Relaxed structures from a DFT study of an O vacancy near the interface of amorphous Al2O3 on amorphous In3GaZn2O8

They can include metastable forms and reference structures, such as a clean host or a free molecule. Learned potentials proposed many of the starting structures, and made any amorphous part.

A periodic cell (Al52Ga10In30O157Zn20, charge +2), relaxed in r2SCAN:
269
Lattice="11 0 0 0 11 0 0 0 26.1985" pbc="T T T"
O 0.356 10.084 0.16
In 8.197 3.724 0.413
In 2.644 3.79 0.682
O 5.664 7.311 0.712
Zn 3.731 0.425 0.88
In 3.559 7.561 1.037
In 9.49 9.068 1.02
O 9.341 5.211 1.093
Ga 5.765 5.383 1.079
O 1.412 7.781 1.092
O 5.997 3.313 1.152
Zn 7.652 0.787 1.276
O 3.892 5.33 1.404
In 0.198 6.063 1.403
O 9.012 2.288 1.731
Zn 10.94 2.525 1.664
O 3.321 9.743 1.747
O 3.35 2.128 1.984
Zn 1.39 9.722 1.961
O 1.042 4.007 2.255
O 6.09 0.277 2.356
O 9.429 7.57 2.415
O 8.929 10.59 2.366
O 0.859 0.862 2.498
In 5.388 2.221 2.812
O 6.58 5.693 2.773
Zn 8.512 5.792 2.773
O 3.883 7.311 3.143
Zn 4.129 5.261 3.433
Ga 10.344 0.122 3.459
Ga 2.341 1.577 3.476
Zn 8.854 2.794 3.625
O 0.559 6.551 3.574
In 4.215 9.42 3.648
O 0.26 9.486 3.604
O 7.17 2.027 4.028
O 9.471 4.542 4.043
Ga 10.189 7.773 4.13
O 4.749 3.618 4.217
O 6.135 8.95 4.157
In 7.197 10.744 4.218
O 3.549 0.38 4.264
In 0.663 4.468 4.321
Zn 2.283 7.144 4.305
O 10.029 1.502 4.569
In 6.447 6.921 4.602
O 2.647 5.316 4.819
O 1.763 2.603 4.886
O 8.556 7.163 5.009
O 2.905 8.725 5.26
Zn 1.156 9.536 5.396
O 8.833 10.182 5.516
In 6.289 2.944 5.689
O 6.888 5.044 5.716
O 10.847 8.128 5.893
O 6.306 0.492 6.021
Zn 4.286 0.515 6.066
In 8.986 4.985 6.114
In 3.119 3.951 6.237
O 0.141 4.885 6.309
O 5.134 6.949 6.253
In 9.174 1.048 6.478
Zn 1.187 1.621 6.534
O 4.479 2.397 6.598
O 8.127 2.956 6.761
In 8.884 8.428 6.87
O 1.12 10.692 6.885
Zn 0.394 6.599 7.091
In 3.877 8.255 7.165
Zn 5.869 5.527 7.337
O 10.6 2.085 7.46
O 4.273 10.303 7.624
O 9.378 6.44 7.671
O 2.118 2.86 7.754
O 1.784 7.774 7.888
O 7.159 8.731 7.995
In 6.424 10.755 8.029
O 4.172 4.737 8.062
Ga 0.924 9.482 8.236
O 8.373 0.538 8.382
In 3.997 2.536 8.699
O 10.168 9.132 8.784
O 5.95 1.714 8.913
In 7.786 2.77 8.869
O 6.826 4.826 8.916
In 0.363 3.028 9.105
Zn 8.632 5.598 9.263
O 4.377 8.02 9.262
O 9.436 3.856 9.738
Zn 2.262 7.494 9.848
In 6.563 8.158 9.948
O 1.801 9.645 9.856
In 3.939 10.107 9.882
O 3.237 1.079 9.996
In 4.807 5.202 10.051
In 9.241 0.062 10.204
O 6.069 10.207 10.2
Ga 10.151 8.03 10.338
O 10.831 1.337 10.36
O 1.786 3.73 10.423
O 8.495 7.185 10.428
Zn 1.468 0.429 10.661
O 4.614 3.244 10.705
O 0.522 6.89 10.651
Zn 5.952 1.66 10.935
O 7.949 1.676 10.889
O 3.19 6.285 11.065
O 6.018 6.46 11.173
Ga 2.981 2.723 11.547
O 9.852 9.49 11.521
In 9.252 2.944 11.88
In 1.417 5.289 11.896
O 3.719 9.492 11.993
Zn 7.873 6.325 12.151
O 2.09 1.264 12.31
In 4.485 7.44 12.302
O 10.788 4.073 12.532
O 6.239 8.571 12.646
O 5.278 1.21 12.68
O 7.957 4.49 12.681
Zn 5.506 10.334 12.732
O 2.88 4.037 12.84
O 10.015 1.383 13.29
Ga 9.915 8.891 13.285
O 8.682 7.506 13.504
Ga 0.837 1.401 13.6
In 2.429 9.406 13.609
O 0.604 8.297 13.749
O 3.366 7.479 13.988
Ga 5.868 1.937 14.238
O 0.999 5.583 14.171
O 5.617 3.791 14.266
Al 7.404 4.125 14.303
Al 10.981 4.183 14.267
Zn 3.79 4.368 14.389
O 7.677 2.353 14.505
In 7.125 8.523 14.538
O 1.294 10.886 14.54
O 6.369 10.488 14.647
O 0.947 2.806 14.767
O 9.364 9.87 14.783
Al 0.757 7.053 15.014
In 9.162 1.03 15.202
O 9.537 4.386 15.308
O 7.272 5.568 15.412
O 3.083 9.351 15.69
Al 3.644 7.599 15.814
O 4.014 5.717 15.871
O 10.199 7.203 15.891
O 5.606 7.624 15.882
O 5.247 1.518 15.998
Al 8.934 5.95 16.038
Al 1.824 10.476 16.216
Al 6.197 0.04 16.293
O 3.01 3.458 16.312
O 1.93 6.897 16.31
Al 9.729 8.917 16.267
Al 5.721 5.785 16.385
Al 1.236 2.58 16.536
O 8.057 8.367 16.575
O 10.399 1.99 16.719
Al 2.371 5.144 16.659
O 7.883 0.326 16.814
O 2.082 1.077 16.852
O 0.263 9.678 16.856
Al 4.5 2.781 17.027
O 0.665 4.29 17.016
Al 9.761 3.594 17.231
O 5.661 4.125 17.279
Al 6.507 8.22 17.434
O 5.527 9.817 17.355
O 8.861 5.174 17.652
O 8.033 2.874 17.753
O 6.555 6.381 17.94
O 3.884 7.725 17.857
Al 7.213 4.405 18.116
O 2.588 10.19 18.198
Al 7.981 1.234 18.328
Al 4.102 9.395 18.271
O 2.551 5.263 18.423
O 4.133 1.924 18.553
Al 0.744 9.597 18.575
Al 2.474 1.052 18.684
O 1.428 2.559 18.762
Al 2.598 6.959 18.797
Al 1.066 4.356 18.996
O 6.476 0.697 19.139
O 10.191 3.485 19.1
O 1.248 8.006 19.107
O 6.811 8.545 19.189
O 10.097 9.136 19.266
O 0.791 0.222 19.356
O 0.038 5.768 19.368
O 9.305 0.879 19.451
Al 10.846 1.856 19.499
Al 7.193 6.824 19.623
Al 9.411 5.037 19.786
Al 10.576 7.445 19.8
O 7.385 4.747 19.869
O 8.888 6.789 19.91
Al 5.068 1.558 20.025
O 4.636 9.398 20.056
Al 6.483 10.134 20.113
Al 9.395 10.316 20.392
O 3.306 6.837 20.458
O 3.071 0.729 20.573
O 1.756 4.364 20.896
O 5.933 6.53 20.868
Al 4.704 7.77 20.934
O 5.837 2.85 21.017
Al 1.243 0.156 21.104
O 7.872 10.089 21.108
O 0.522 1.838 21.23
Al 6.093 4.686 21.3
O 5.498 0.359 21.386
O 9.794 4.657 21.509
O 10.959 7.398 21.544
Al 2.881 5.546 21.576
O 2.121 9.645 21.61
Al 3.865 10.346 21.634
O 10.635 10.438 21.655
Al 1.34 3.101 22.056
O 4.313 4.675 22.175
Al 1.358 8.164 22.3
Al 6.482 1.68 22.367
Al 0.049 5.733 22.382
O 4.354 8.629 22.417
O 8.111 2.446 22.671
O 1.876 6.463 22.709
O 7.116 4.982 22.8
Al 8.77 4.291 22.894
O 2.71 2.494 23.055
O 0.599 4.1 23.285
Al 10.607 10.198 23.381
O 3.865 10.981 23.411
Al 4.114 3.499 23.514
O 9.758 5.941 23.632
O 9.165 9.039 23.631
O 6.858 0.216 23.666
O 5.554 2.494 23.695
O 0.913 0.45 23.791
O 0.719 8.818 23.826
Al 2.588 0.989 23.994
O 4.961 6.539 24.142
Al 4.213 8.068 24.099
Al 6.519 5.88 24.218
Al 8.598 1.922 24.274
Al 8.119 10.217 24.345
O 9.48 0.391 24.421
Al 9.297 7.427 24.372
Al 5.294 10.918 24.459
O 9.306 3.58 24.556
O 7.569 7.217 24.794
Al 0.066 3.896 24.943
O 5.386 9.208 24.891
O 2.856 8.174 25.234
O 4.019 3.538 25.297
Al 0.647 0.686 25.584
Al 5.651 2.643 25.607
O 6.609 4.792 25.607
Al 1.06 8.414 25.555
O 2.393 0.952 25.735
O 7.484 1.965 25.659
O 10.333 7.683 25.798
Al 6.563 8.285 25.81
O 5.117 0.928 25.857
O 0.146 2.342 25.885
O 1.066 4.934 25.945
O 7.774 9.616 26.024

A periodic cell (Al52Ga10In30O157Zn20, charge +2), relaxed in r2SCAN:
269
Lattice="11 0 0 0 11 0 0 0 26.1985" pbc="T T T"
O 0.352 10.076 0.153
In 8.206 3.71 0.402
In 2.642 3.798 0.669
O 5.674 7.305 0.716
Zn 3.713 0.432 0.864
In 3.567 7.556 1.026
In 9.487 9.06 1.019
O 9.339 5.203 1.093
Ga 5.772 5.375 1.076
O 1.419 7.775 1.086
O 5.994 3.304 1.155
Zn 7.655 0.785 1.279
O 3.898 5.328 1.403
In 0.197 6.06 1.392
Zn 10.953 2.528 1.648
O 9.024 2.282 1.73
O 3.325 9.748 1.738
Zn 1.393 9.71 1.948
O 3.359 2.134 1.974
O 1.047 4.014 2.247
O 6.104 0.274 2.374
O 9.438 7.562 2.419
O 8.936 10.585 2.373
O 0.872 0.866 2.496
In 5.39 2.218 2.824
O 6.583 5.689 2.78
Zn 8.518 5.782 2.772
O 3.906 7.322 3.134
Zn 4.152 5.268 3.428
Ga 10.361 0.125 3.451
Ga 2.361 1.575 3.464
Zn 8.877 2.794 3.622
O 0.582 6.557 3.571
In 4.248 9.436 3.623
O 0.273 9.486 3.599
O 7.184 2.039 4.027
O 9.491 4.543 4.045
Ga 10.207 7.771 4.13
O 4.757 3.625 4.238
O 6.156 8.961 4.175
In 7.23 10.749 4.225
O 3.604 0.407 4.255
In 0.688 4.48 4.319
Zn 2.311 7.157 4.297
O 10.028 1.49 4.575
In 6.471 6.929 4.604
O 2.67 5.329 4.821
O 1.789 2.609 4.869
O 8.578 7.165 5.021
O 2.944 8.744 5.246
Zn 1.182 9.531 5.384
O 8.852 10.175 5.542
In 6.332 2.949 5.701
O 6.916 5.046 5.721
O 10.874 8.129 5.889
O 6.376 0.511 6.048
Zn 4.343 0.519 6.061
In 9.015 4.997 6.114
In 3.178 3.934 6.201
O 0.166 4.891 6.311
O 5.176 6.965 6.268
In 9.175 1.042 6.496
Zn 1.225 1.615 6.503
O 4.53 2.391 6.614
O 8.161 2.97 6.793
In 8.914 8.433 6.888
O 1.168 10.695 6.868
Zn 0.436 6.609 7.084
In 3.92 8.288 7.154
Zn 5.907 5.534 7.341
O 10.635 2.077 7.423
O 4.321 10.332 7.632
O 2.159 2.858 7.728
O 9.412 6.447 7.676
O 1.83 7.795 7.866
O 7.197 8.753 8.03
O 4.22 4.732 8.068
In 6.471 10.782 8.063
Ga 0.956 9.495 8.222
O 8.421 0.566 8.444
In 4.028 2.55 8.709
O 10.209 9.134 8.773
O 5.988 1.743 8.949
In 7.833 2.793 8.905
O 6.879 4.844 8.931
In 0.394 3.012 9.052
Zn 8.679 5.629 9.274
O 4.405 8.058 9.265
O 9.514 3.896 9.771
Zn 2.344 7.541 9.818
O 1.837 9.674 9.84
In 3.975 10.137 9.894
O 3.266 1.106 10.024
In 4.881 5.206 10.046
In 6.599 8.191 9.985
O 6.102 10.238 10.226
In 9.251 0.121 10.306
Ga 10.195 8.061 10.332
O 10.869 1.368 10.368
O 1.799 3.676 10.402
O 8.542 7.209 10.45
O 0.585 6.923 10.597
Zn 1.494 0.438 10.667
O 4.633 3.269 10.734
O 8.001 1.771 10.935
Zn 6.003 1.711 10.974
O 3.242 6.288 11.031
O 6.055 6.478 11.184
Ga 3.014 2.707 11.571
O 9.922 9.495 11.56
In 1.461 5.281 11.725
In 9.36 3.069 11.905
O 3.71 9.477 11.998
Zn 7.901 6.333 12.161
O 2.101 1.261 12.332
In 4.509 7.435 12.319
O 6.242 8.597 12.639
O 5.252 1.236 12.68
O 10.818 4.381 12.662
O 7.965 4.496 12.674
O 2.816 4.06 12.836
Zn 5.474 10.354 12.762
O 10.014 1.451 13.251
Ga 9.944 8.839 13.321
O 8.674 7.499 13.527
Ga 0.832 1.356 13.609
In 2.397 9.333 13.595
O 0.603 8.126 13.79
O 3.357 7.44 13.992
Ga 5.837 1.975 14.24
O 5.607 3.829 14.232
Al 7.417 4.135 14.304
Al 0.056 4.207 14.391
Zn 3.77 4.408 14.371
O 7.65 2.36 14.51
In 7.12 8.537 14.543
O 1.222 10.798 14.503
O 6.352 10.498 14.636
O 0.901 2.733 14.793
O 1.236 5.421 14.828
O 9.375 9.866 14.782
In 9.136 1.039 15.185
Al 0.773 7.06 15.213
O 9.511 4.388 15.282
O 7.253 5.563 15.423
O 3.1 9.369 15.643
Al 3.671 7.622 15.833
O 3.967 5.732 15.864
O 5.598 7.619 15.856
O 5.212 1.533 15.983
O 10.162 7.197 15.965
Al 8.912 5.916 16.063
Al 1.807 10.441 16.195
Al 6.167 0.053 16.281
O 2.949 3.444 16.289
Al 9.685 8.93 16.302
Al 5.683 5.771 16.381
Al 2.232 5.143 16.512
O 1.957 7.065 16.521
Al 1.196 2.539 16.575
O 8.012 8.402 16.577
O 10.345 1.938 16.731
O 7.854 0.323 16.799
O 2.058 1.037 16.829
O 0.252 9.652 16.848
Al 4.438 2.791 17.018
O 0.551 4.212 17.072
Al 9.729 3.545 17.281
O 5.622 4.118 17.267
O 5.506 9.829 17.341
Al 6.46 8.215 17.433
O 8.831 5.134 17.666
O 7.988 2.848 17.767
O 6.539 6.37 17.928
O 3.968 7.734 17.861
Al 7.172 4.384 18.117
O 2.572 10.156 18.181
Al 7.95 1.205 18.332
O 2.491 5.232 18.314
Al 4.106 9.403 18.29
O 4.103 1.904 18.537
Al 2.554 6.948 18.621
Al 0.73 9.566 18.572
Al 2.454 1.017 18.666
O 1.391 2.512 18.735
Al 1.054 4.332 18.968
O 6.448 0.672 19.15
O 10.14 3.436 19.14
O 1.232 7.986 19.12
O 6.783 8.536 19.185
O 10.07 9.108 19.242
O 0.78 0.188 19.355
O 9.282 0.836 19.447
O 0.013 5.733 19.372
Al 10.819 1.821 19.507
Al 7.169 6.813 19.615
Al 9.383 5.011 19.785
Al 10.56 7.415 19.791
O 7.35 4.729 19.869
O 8.864 6.767 19.897
Al 5.018 1.53 20.029
O 4.621 9.395 20.064
Al 6.468 10.116 20.129
O 3.285 6.793 20.348
Al 9.375 10.276 20.386
O 3.081 0.712 20.557
O 1.764 4.309 20.842
O 5.911 6.519 20.861
Al 4.652 7.734 20.883
O 5.8 2.831 21.012
Al 1.228 0.131 21.1
O 7.859 10.052 21.119
O 0.517 1.809 21.229
Al 6.065 4.676 21.29
O 5.488 0.338 21.401
O 9.769 4.652 21.512
Al 2.864 5.528 21.489
O 10.918 7.392 21.544
O 2.109 9.632 21.601
Al 3.857 10.316 21.633
O 10.621 10.408 21.646
Al 1.344 3.081 22.034
O 4.29 4.674 22.155
Al 1.343 8.142 22.27
Al 6.46 1.674 22.355
Al 0.029 5.723 22.372
O 4.313 8.575 22.392
O 1.864 6.437 22.642
O 8.093 2.429 22.659
O 7.098 4.964 22.794
Al 8.747 4.261 22.884
O 2.709 2.475 23.043
O 0.601 4.085 23.259
Al 10.605 10.171 23.372
O 3.857 10.951 23.41
Al 4.102 3.5 23.5
O 9.165 9.02 23.636
O 6.863 0.215 23.676
O 5.544 2.49 23.692
O 9.769 5.917 23.652
O 0.909 0.426 23.777
O 0.719 8.789 23.814
Al 2.583 0.971 23.981
Al 4.207 8.042 24.081
Al 6.517 5.862 24.215
O 4.957 6.516 24.167
Al 8.576 1.896 24.263
Al 8.118 10.2 24.344
O 9.48 0.376 24.421
Al 9.3 7.408 24.375
O 9.297 3.554 24.541
Al 5.292 10.902 24.453
O 7.571 7.197 24.789
Al 0.059 3.893 24.916
O 5.39 9.187 24.864
O 2.857 8.159 25.227
O 4.013 3.535 25.29
Al 1.062 8.402 25.545
Al 0.631 0.679 25.564
Al 5.643 2.636 25.605
O 6.613 4.777 25.608
O 2.379 0.945 25.721
O 7.479 1.953 25.663
O 10.335 7.672 25.803
Al 6.561 8.267 25.795
O 5.111 0.916 25.851
O 0.144 2.34 25.871
O 1.057 4.928 25.93
O 7.77 9.599 26.023

A periodic cell (Al52Ga10In30O157Zn20, charge +2), relaxed in r2SCAN:
269
Lattice="11 0 0 0 11 0 0 0 26.1985" pbc="T T T"
O 7.559 9.516 0.199
O 0.354 10.078 0.213
In 8.35 3.49 0.326
O 5.592 7.177 0.622
In 2.595 3.787 0.694
Zn 6.934 0.263 0.832
Zn 3.587 0.365 0.75
O 9.274 5.168 1.052
Ga 5.779 5.263 1.076
In 3.511 7.461 1.129
In 9.393 9.126 1.113
O 5.946 3.159 1.155
O 1.351 7.744 1.188
In 0.118 6.039 1.416
O 3.9 5.248 1.454
Zn 0.075 2.441 1.618
O 9.208 2.237 1.72
O 3.292 9.694 1.726
O 3.3 2.04 1.916
Zn 1.355 9.72 1.967
O 1.057 4.004 2.272
O 5.865 0.11 2.448
O 9.437 7.512 2.439
O 0.878 0.803 2.566
O 8.861 10.539 2.591
Zn 8.481 5.722 2.72
In 5.334 2.125 2.817
O 6.545 5.637 2.79
O 3.989 7.295 3.187
Zn 4.178 5.221 3.444
Ga 10.344 0.124 3.51
Ga 2.356 1.54 3.468
Zn 8.887 2.751 3.528
In 4.33 9.493 3.547
O 0.588 6.533 3.635
O 0.252 9.461 3.638
O 7.177 1.984 3.947
O 9.466 4.518 4.041
Ga 10.211 7.755 4.134
O 4.722 3.542 4.244
In 7.3 10.722 4.165
O 3.604 0.409 4.278
In 0.665 4.46 4.33
Zn 2.341 7.148 4.278
O 6.178 8.961 4.259
O 10.045 1.517 4.626
In 6.45 6.921 4.579
O 2.675 5.317 4.83
O 1.788 2.588 4.873
O 8.567 7.148 5.051
O 2.988 8.743 5.213
Zn 1.214 9.504 5.354
In 6.373 2.898 5.643
O 8.867 10.174 5.609
O 6.882 5.005 5.698
O 10.882 8.121 5.92
Zn 4.376 0.513 6.042
O 6.424 0.536 6.03
In 3.207 3.859 6.116
In 8.986 5.036 6.071
O 5.221 6.965 6.298
O 0.127 4.834 6.352
In 9.154 1.055 6.492
Zn 1.222 1.573 6.488
O 4.577 2.377 6.632
O 8.189 2.985 6.799
O 1.308 10.654 6.85
In 8.905 8.434 6.864
Zn 0.433 6.58 7.055
In 3.912 8.279 7.101
Zn 5.895 5.489 7.317
O 10.678 1.849 7.555
O 4.363 10.324 7.622
O 2.156 2.868 7.691
O 9.4 6.468 7.681
O 1.82 7.776 7.875
O 7.206 8.799 8.036
In 6.477 10.811 8.042
O 4.212 4.735 8.082
Ga 0.945 9.482 8.185
O 8.389 0.603 8.463
In 4.029 2.593 8.683
O 10.203 9.196 8.809
In 7.823 2.813 8.888
O 6.872 4.857 8.948
O 5.974 1.75 8.973
In 0.396 3.069 8.988
O 4.382 8.043 9.239
Zn 8.669 5.657 9.26
O 9.523 3.931 9.746
Zn 2.348 7.539 9.797
O 1.819 9.717 9.814
In 3.946 10.164 9.796
In 6.578 8.178 9.91
O 3.256 1.151 9.996
In 4.876 5.251 10.022
In 9.291 0.157 10.262
Ga 10.189 8.096 10.339
O 6.056 10.205 10.294
O 1.793 3.707 10.373
O 10.848 1.476 10.457
O 8.54 7.233 10.464
Zn 1.47 0.504 10.574
O 0.591 6.974 10.639
O 4.632 3.324 10.744
O 8.001 1.804 10.94
Zn 6.011 1.831 10.971
O 3.233 6.304 11.07
O 6.045 6.521 11.184
Ga 3.014 2.719 11.518
O 9.907 9.533 11.58
In 1.441 5.288 11.705
In 9.368 3.112 11.848
O 3.707 9.492 11.898
Zn 7.886 6.389 12.169
O 2.127 1.254 12.295
In 4.501 7.485 12.291
Zn 5.571 10.386 12.475
O 5.245 1.241 12.635
O 10.814 4.386 12.675
O 7.959 4.542 12.671
O 6.214 8.613 12.707
O 2.745 4.018 12.84
O 10.034 1.527 13.253
Ga 9.908 8.885 13.331
In 2.319 9.415 13.38
Ga 0.851 1.471 13.529
O 8.654 7.535 13.58
O 0.594 8.188 13.754
O 3.329 7.662 13.975
Ga 5.874 1.889 14.215
O 5.561 3.765 14.212
Al 7.328 4.145 14.254
Al 0.061 4.217 14.399
Zn 3.727 4.286 14.37
O 1.233 10.845 14.38
O 7.658 2.402 14.509
In 7.114 8.654 14.558
O 6.443 10.668 14.588
O 0.909 2.739 14.842
O 1.228 5.452 14.806
O 9.414 9.919 14.82
In 9.188 1.123 15.154
Al 0.76 7.103 15.158
O 9.561 4.447 15.341
O 7.229 5.558 15.405
Al 3.651 7.586 15.742
O 3.96 5.741 15.778
O 5.579 7.651 15.809
O 3.108 9.504 15.867
O 5.247 1.577 16.018
Al 8.897 6.005 16.001
O 10.176 7.274 15.956
Al 1.665 10.566 16.044
Al 6.276 0.146 16.256
O 2.95 3.472 16.328
Al 5.666 5.802 16.344
O 1.979 7.129 16.417
Al 9.683 8.986 16.36
Al 2.202 5.195 16.494
O 7.981 8.44 16.582
Al 1.207 2.559 16.655
O 7.953 0.398 16.765
O 10.334 2.025 16.776
O 0.301 9.731 16.85
O 2.066 1.017 16.882
Al 4.464 2.839 17.033
O 0.568 4.285 17.094
Al 9.743 3.694 17.251
O 5.618 4.185 17.285
O 5.551 9.921 17.253
Al 6.378 8.25 17.431
Al 3.875 9.566 17.479
O 8.848 5.309 17.647
O 7.987 3 17.758
O 4.018 7.843 17.761
O 6.501 6.411 17.932
Al 7.2 4.561 18.088
Al 8.017 1.337 18.238
O 2.446 5.333 18.291
O 2.694 10.263 18.494
O 4.186 1.97 18.596
Al 2.721 7.016 18.642
Al 0.888 9.659 18.581
O 1.391 2.539 18.692
Al 2.513 1.086 18.834
Al 1.029 4.398 18.986
O 1.331 8.012 19.021
O 6.612 0.654 19.102
O 10.161 3.553 19.141
O 6.721 8.561 19.145
O 10.115 9.108 19.071
O 9.26 1.014 19.41
O 0.624 0.188 19.466
Al 10.836 1.919 19.508
O 10.918 5.811 19.496
Al 7.099 6.878 19.677
Al 10.756 7.518 19.729
Al 5.379 1.728 19.894
O 7.456 4.948 19.851
Al 9.356 5.025 19.963
Al 9.566 10.457 20.123
Al 6.481 10.065 20.162
O 3.377 6.729 20.287
O 8.768 7.06 20.37
O 2.852 0.892 20.664
O 4.873 9.338 20.71
O 1.774 4.225 20.759
O 8.104 9.751 20.909
O 6.014 3.002 20.955
O 5.928 6.596 21.021
O 0.372 1.905 21.221
Al 4.537 7.691 21.186
Al 1.097 0.21 21.342
O 5.511 0.577 21.26
Al 6.065 4.774 21.416
Al 2.821 5.483 21.404
O 10.875 7.839 21.472
O 2.104 9.696 21.505
Al 3.781 10.57 21.478
O 9.715 4.588 21.642
Al 9.117 8.36 21.628
O 10.444 10.42 21.646
Al 1.4 3.022 22.028
O 4.251 4.675 22.119
Al 6.423 1.738 22.398
O 1.617 6.342 22.383
Al 1.607 8.19 22.371
Al 0.024 5.548 22.521
O 3.554 7.965 22.625
O 8.145 2.231 22.752
O 7.169 4.884 22.851
O 2.782 2.477 23.033
Al 8.708 3.933 22.98
O 0.669 4.013 23.281
O 9.143 8.779 23.331
O 3.964 10.901 23.265
O 1.026 0.425 23.359
Al 10.511 10.057 23.379
O 6.837 0.257 23.527
Al 4.083 3.578 23.566
O 5.561 2.622 23.689
O 9.912 6.068 23.699
Al 2.649 0.894 23.863
O 0.779 8.824 23.869
Al 8.275 1.114 24.196
O 4.971 6.233 24.192
Al 6.592 5.729 24.321
Al 4.117 7.723 24.255
Al 5.38 10.707 24.337
O 9.796 0.256 24.533
Al 9.268 7.42 24.481
O 9.354 3.631 24.612
O 5.351 8.986 24.723
Al 0.088 3.855 24.949
O 7.566 7.12 24.851
O 3.969 3.429 25.343
Al 0.494 0.608 25.368
O 2.787 7.944 25.36
O 2.314 0.633 25.53
Al 5.653 2.584 25.601
Al 1.014 8.414 25.649
O 7.46 1.755 25.656
O 6.656 4.598 25.657
O 5.145 0.741 25.781
O 0.376 2.321 25.838
Al 6.548 8.225 25.806
O 1.047 4.955 25.944
O 10.26 7.791 25.865
